Relaxed point defects in Pd2Te (Pnma)

Each is one defect in a periodic cell, named by the atoms that it adds and removes. Nearby atoms may have rearranged, and its site needn't be the most stable one. Unless it was free, the lattice is the bulk crystal's, which may come from another functional.

One interstitial B atom (BPd48Te24), relaxed in r2SCAN with the lattice free:
73
Lattice="-8.8505 0.0215 -6.6295 17.7394 -0.0303 -0.0533 0.0214 -11.7025 0.011" pbc="T T T"
Pd 3.481 -10.774 -6.609
Pd 5.622 -8.915 -6.58
Pd 3.526 -7.001 -6.647
Pd -5.258 -6.776 -6.609
Pd 5.561 -4.812 -6.556
Pd -3.29 -4.684 -6.568
Pd 5.442 -1.189 -6.608
Pd -3.505 -0.84 -6.566
Pd -3.097 -8.83 -6.425
Pd 0.808 -11.403 -5.792
Pd 9.76 -6.767 -5.668
Pd 9.527 -10.761 -5.566
Te -0.338 -8.994 -5.627
Pd 0.919 -6.638 -5.577
Pd 9.618 -2.605 -5.58
Pd 0.576 -2.75 -5.504
Te 7.899 -4.699 -5.387
Te 7.753 -8.651 -5.053
Te -1.145 -4.964 -5.015
Te 7.541 -0.892 -5
Te -5.892 -8.713 -4.909
Te 3.231 -4.977 -4.888
Te 3.071 -1.062 -4.882
Te -1.408 -0.984 -4.938
Te -5.81 -0.949 -4.944
Te 3.531 -8.867 -4.758
Te -5.46 -4.838 -4.819
Pd 5.197 -11.036 -4.369
B -2.45 -8.835 -4.395
Pd 5.043 -2.946 -4.364
Pd -3.778 -2.68 -4.415
Pd 5.173 -6.778 -4.34
Pd -3.759 -10.46 -4.243
Pd -3.792 -7.223 -4.179
Pd -1.13 -7.307 -3.569
Pd 7.859 -6.494 -3.535
Pd 10.052 -4.688 -3.476
Pd -1.122 -10.324 -3.385
Pd 1.271 -8.747 -3.388
Pd 1.058 -4.8 -3.35
Pd 9.862 -8.673 -3.304
Pd 7.75 -3.004 -3.33
Pd 9.827 -0.977 -3.319
Pd 0.887 -0.915 -3.269
Pd 7.834 -10.595 -3.188
Pd -1.17 -3.039 -3.14
Pd 12.575 -0.829 -2.385
Pd 3.737 -4.898 -2.256
Pd 3.651 -0.974 -2.27
Pd 12.503 -8.969 -2.226
Pd 12.644 -5.157 -2.235
Pd 3.902 -8.65 -2.123
Te 14.296 -3.002 -1.873
Te 5.64 -10.717 -1.755
Te 5.617 -2.812 -1.772
Te 14.641 -10.899 -1.685
Te 10.316 -10.744 -1.678
Te 14.644 -6.922 -1.683
Te 5.767 -6.7 -1.731
Te 1.488 -6.781 -1.609
Te 10.306 -6.66 -1.646
Te 1.133 -10.655 -1.517
Te 1.097 -2.864 -1.537
Te 9.912 -2.907 -1.501
Pd 7.989 -8.102 -1.353
Pd -0.822 -5.467 -1.273
Pd 8.227 -4.998 -1.067
Pd 7.943 -1.131 -1.071
Pd -0.554 -8.545 -1.001
Pd -0.806 -0.842 -0.984
Pd 12.132 -3.056 -0.074
Pd 3.316 -2.978 -0.11
Pd 3.341 -10.621 -0.05
